Relaxed structures: P63/mmc LiO(11-20) on Fd-3m Si(110)

1 cell of LiO(11-20) on 2 of Si(110), with [1-100] along [001]; the film is strained by +1.6% and +1.1% in the plane and −0.3% along its normal. The learned potential PET-MAD placed the film on the substrate, for up to three pairs of terminations. DFT then relaxed up to 6 Å on each side of the interface, with the rest of the substrate held and the rest of the film rigid, and the same atoms of each slab alone.

The strained slab of P63/mmc LiO(11-20) alone (44 Li and 44 O atoms), relaxed in r2SCAN+rVV10:
88
Lattice="0 5.431 0 -7.6806 0 0 0 0 28.8" pbc="T T F"
O -6.457 1.787 6.743
O -4.925 1.787 6.742
Li -1.847 2.352 6.667
Li -5.692 3.454 6.666
O -2.615 4.018 6.742
O -1.082 4.019 6.745
Li -7.61 0.188 6.888
Li -3.77 0.187 6.881
O -2.615 1.208 8.149
O -4.925 4.598 8.149
O -1.088 1.211 8.153
Li -7.61 2.904 8.157
Li -3.771 2.902 8.15
O -6.451 4.596 8.151
Li -5.691 1.008 8.264
Li -1.849 4.798 8.265
Li -1.851 2.045 9.747
Li -5.69 3.763 9.747
Li -7.611 0.189 9.816
Li -3.77 0.187 9.793
O -6.458 1.958 9.79
O -4.924 1.975 9.789
O -2.616 3.832 9.79
O -1.082 3.849 9.791
O -2.615 1.043 11.306
Li -5.689 1.101 11.307
O -1.084 1.127 11.311
Li -7.611 2.901 11.308
Li -3.77 2.902 11.307
O -6.457 4.683 11.306
Li -1.851 4.709 11.309
O -4.925 4.766 11.307
Li -7.611 0.185 12.854
Li -3.77 0.187 12.853
O -6.457 1.967 12.852
O -4.925 2.05 12.854
Li -1.851 1.993 12.855
Li -5.689 3.816 12.854
O -2.615 3.758 12.852
O -1.084 3.842 12.857
O -2.615 1.043 14.399
Li -5.689 1.101 14.4
O -1.084 1.127 14.403
Li -7.611 2.901 14.4
Li -3.77 2.902 14.399
O -6.457 4.683 14.399
Li -1.851 4.709 14.401
O -4.925 4.766 14.4
Li -7.611 0.185 15.946
Li -3.77 0.187 15.946
O -6.457 1.967 15.945
O -4.925 2.05 15.946
Li -1.851 1.993 15.947
Li -5.689 3.816 15.946
O -2.615 3.758 15.945
O -1.084 3.842 15.949
O -2.615 1.043 17.491
Li -5.689 1.101 17.492
O -1.084 1.127 17.495
Li -7.611 2.901 17.493
Li -3.77 2.902 17.492
O -6.457 4.683 17.491
Li -1.851 4.709 17.493
O -4.925 4.766 17.492
Li -7.615 0.188 18.949
Li -3.773 0.186 18.971
O -6.456 1.96 19.012
O -4.923 1.978 19.015
Li -1.853 2.041 19.037
Li -5.691 3.768 19.037
O -2.616 3.83 19.012
O -1.08 3.849 19.016
Li -5.694 1.001 20.521
Li -1.852 4.806 20.521
O -2.614 1.21 20.638
O -1.092 1.213 20.639
Li -7.615 2.905 20.599
Li -3.774 2.899 20.604
O -6.45 4.594 20.635
O -4.928 4.596 20.641
Li -7.613 0.187 21.897
Li -3.772 0.189 21.902
O -6.455 1.772 22.052
O -4.929 1.772 22.056
Li -1.848 2.367 22.104
Li -5.69 3.441 22.102
O -2.612 4.033 22.053
O -1.086 4.034 22.054
